Relaxed structures from a DFT study of W on Zr's site in ZrN (Fm-3m)

They can include metastable forms and reference structures, such as a clean host or a free molecule. Learned potentials proposed many of the starting structures, and made any amorphous part.

A periodic cell (N64WZr63), relaxed in PBEsol:
128
Lattice="0 9.1045 9.1045 9.1045 0 9.1045 9.1045 9.1045 0" pbc="T T T"
N 2.271 2.275 2.273
N 4.55 4.554 2.276
N 6.829 6.833 2.273
Zr 6.86 9.106 2.264
N 9.102 9.106 2.251
Zr 11.346 9.106 2.264
Zr 6.819 6.847 4.549
N 9.102 6.831 4.541
Zr 11.386 6.847 4.549
N 6.827 9.106 4.539
N 11.377 9.106 4.539
Zr 6.819 11.365 4.549
N 9.102 11.381 4.541
Zr 11.386 11.365 4.549
Zr 4.55 0.001 4.552
N 4.55 2.278 4.552
N 2.275 4.554 4.552
Zr 4.551 4.554 4.551
N 6.825 4.554 4.552
Zr 9.101 4.554 4.552
N 4.55 6.829 4.552
Zr 9.102 9.106 4.563
N 6.829 2.275 6.831
N 9.102 4.541 6.829
N 4.55 4.554 6.827
Zr 6.844 4.551 6.82
Zr 11.361 4.551 6.821
N 2.271 6.832 6.83
Zr 4.547 6.822 6.845
N 6.825 6.829 6.827
Zr 9.103 6.814 6.837
N 11.379 6.829 6.827
Zr 13.657 6.823 6.845
N 4.539 9.106 6.829
Zr 6.835 9.106 6.813
N 9.102 9.106 6.823
Zr 11.37 9.106 6.812
N 13.666 9.106 6.829
Zr 4.547 11.389 6.845
N 6.825 11.383 6.827
Zr 9.103 11.398 6.837
N 11.38 11.383 6.827
Zr 13.657 11.389 6.845
Zr 6.844 13.661 6.82
N 9.102 13.671 6.829
Zr 11.361 13.661 6.821
Zr 9.103 2.267 6.861
Zr 9.103 15.945 6.86
N 9.102 2.252 9.104
N 6.827 4.543 9.104
N 11.378 4.543 9.104
Zr 4.551 4.554 9.104
Zr 9.102 4.565 9.104
Zr 13.655 4.554 9.104
N 4.538 6.831 9.104
Zr 6.81 6.839 9.104
N 9.102 6.825 9.104
Zr 11.394 6.839 9.104
N 13.668 6.831 9.104
Zr 2.263 6.863 9.104
Zr 15.942 6.863 9.104
N 2.248 9.106 9.104
Zr 4.562 9.106 9.104
N 6.822 9.106 9.104
Zr 9.102 9.106 9.104
N 11.384 9.106 9.104
Zr 13.644 9.106 9.104
N 15.955 9.106 9.104
W 18.205 9.106 9.105
Zr 2.263 11.349 9.104
Zr 15.942 11.349 9.104
N 4.538 11.381 9.104
Zr 6.811 11.373 9.104
N 9.102 11.387 9.104
Zr 11.394 11.373 9.104
N 13.667 11.381 9.104
Zr 9.102 13.647 9.104
N 6.827 13.669 9.104
N 11.378 13.669 9.104
N 9.102 15.96 9.104
Zr 9.103 2.266 11.347
Zr 9.103 15.946 11.347
N 9.102 4.541 11.379
Zr 6.843 4.551 11.388
Zr 11.361 4.551 11.387
Zr 4.547 6.822 11.363
N 6.825 6.829 11.381
Zr 9.103 6.815 11.371
N 11.379 6.829 11.381
Zr 13.656 6.822 11.363
N 4.54 9.106 11.379
Zr 6.835 9.106 11.396
N 9.102 9.106 11.385
Zr 11.369 9.106 11.396
N 13.665 9.106 11.379
Zr 4.547 11.39 11.363
N 6.825 11.383 11.381
Zr 9.103 11.398 11.371
N 11.379 11.383 11.381
Zr 13.657 11.39 11.363
N 15.934 11.379 11.377
Zr 6.843 13.661 11.387
N 9.102 13.671 11.379
Zr 11.361 13.661 11.387
N 13.654 13.658 11.381
N 11.376 15.937 11.377
Zr 9.102 9.106 13.645
Zr 9.101 4.554 13.656
Zr 6.819 6.847 13.659
N 9.102 6.831 13.667
Zr 11.386 6.847 13.659
N 6.827 9.106 13.669
N 11.378 9.106 13.669
Zr 13.655 9.106 13.656
Zr 6.819 11.365 13.659
N 9.102 11.381 13.667
Zr 11.386 11.364 13.659
N 13.654 11.383 13.656
N 11.379 13.658 13.656
Zr 13.655 13.658 13.656
N 15.93 13.658 13.656
N 13.655 15.934 13.656
Zr 6.859 9.106 15.943
Zr 11.346 9.106 15.943
N 11.376 11.379 15.935
N 13.654 13.658 15.931
N 15.933 15.937 15.935
N 9.102 9.106 15.959
